ZrCu2Ge2 (I4/mmm)

This crystal was modelled from ZrCu2Si2 (I4/mmm; itself a constructed crystal) by replacing Si by Ge.

How was it computed?
Structure relaxed by r2SCAN in our DFT code. Relaxed separately: the hybrid HSE06 (our DFT code), PBEsol (our DFT code) and the machine-learned potential MACE-MPA-0.

Computing times, on virtual CPUs of a shared AMD EPYC server
Method | k-points | One run
r2SCAN (our DFT code) | 11×11×11 | 50 s on 1 CPU
r2SCAN (VASP) | 11×11×11 | not given
PBEsol (our DFT code) | 11×11×11 | 43 s on 1 CPU
r2SCAN+SOC (our DFT code) | 11×11×11 | 1.9 min on 1 CPU
OFR2 (VASP) | 11×11×11 | not given
HSE06 (our DFT code) | 9×9×9 | 28 s on 8 CPUs
MACE-MPA-0 | n/a | under 1 s on 1 CPU
One run is the wall time to compute the 5-atom cell from scratch, at fixed geometry with those k-points, plus any analysis of its bands, orbitals and charges, which differs between methods.

HSE06 tends to make a metal's bands too wide and its moments too large, so a GGA is often nearer to measurement. The density of states is a broadened average over interpolated bands, and can be 20% or more from the value at the Fermi level itself.

Where are the atoms?
The crystal is tetragonal (I4/mmm). Its primitive cell in POSCAR format:
ZrCu2Ge2
1.0
-3.8163 0 0
0 3.8163 0
1.9082 -1.9082 -5.2894
Ge Cu Zr
2 2 1
Direct
0.6134 0.6134 0.2268
0.3866 0.3866 0.7732
0.75 0.25 0.5
0.25 0.75 0.5
0 0 0

What does the calculation predict?
Formation energy (eV/atom): r2SCAN gives −0.323, HSE06 gives −0.348, PBEsol gives −0.359, MACE-MPA-0 gives −0.314
Volume per atom (Å³): r2SCAN gives 15.41, HSE06 gives 15.51, PBEsol gives 15.13, MACE-MPA-0 gives 15.58
Bulk modulus (GPa): HSE06 gives 130, PBEsol gives 138, MACE-MPA-0 gives 133
Density of states at E_F (states/eV per atom): r2SCAN gives 0.32, HSE06 gives 0.28, PBEsol gives 0.34
Shear modulus (GPa): PBEsol gives 42, MACE-MPA-0 gives 45
Debye temperature from elasticity (K): PBEsol gives 312, MACE-MPA-0 gives 323
Highest phonon at Γ (cm⁻¹): r2SCAN gives 302, HSE06 gives 311, PBEsol gives 310, MACE-MPA-0 gives 285

It has no band gap in r2SCAN. It has none in HSE06 either.

What is known of its stability?
At 0 K, r2SCAN finds no imaginary vibration at the zone centre, though MACE-MPA-0 finds a vibration that is very soft or unstable.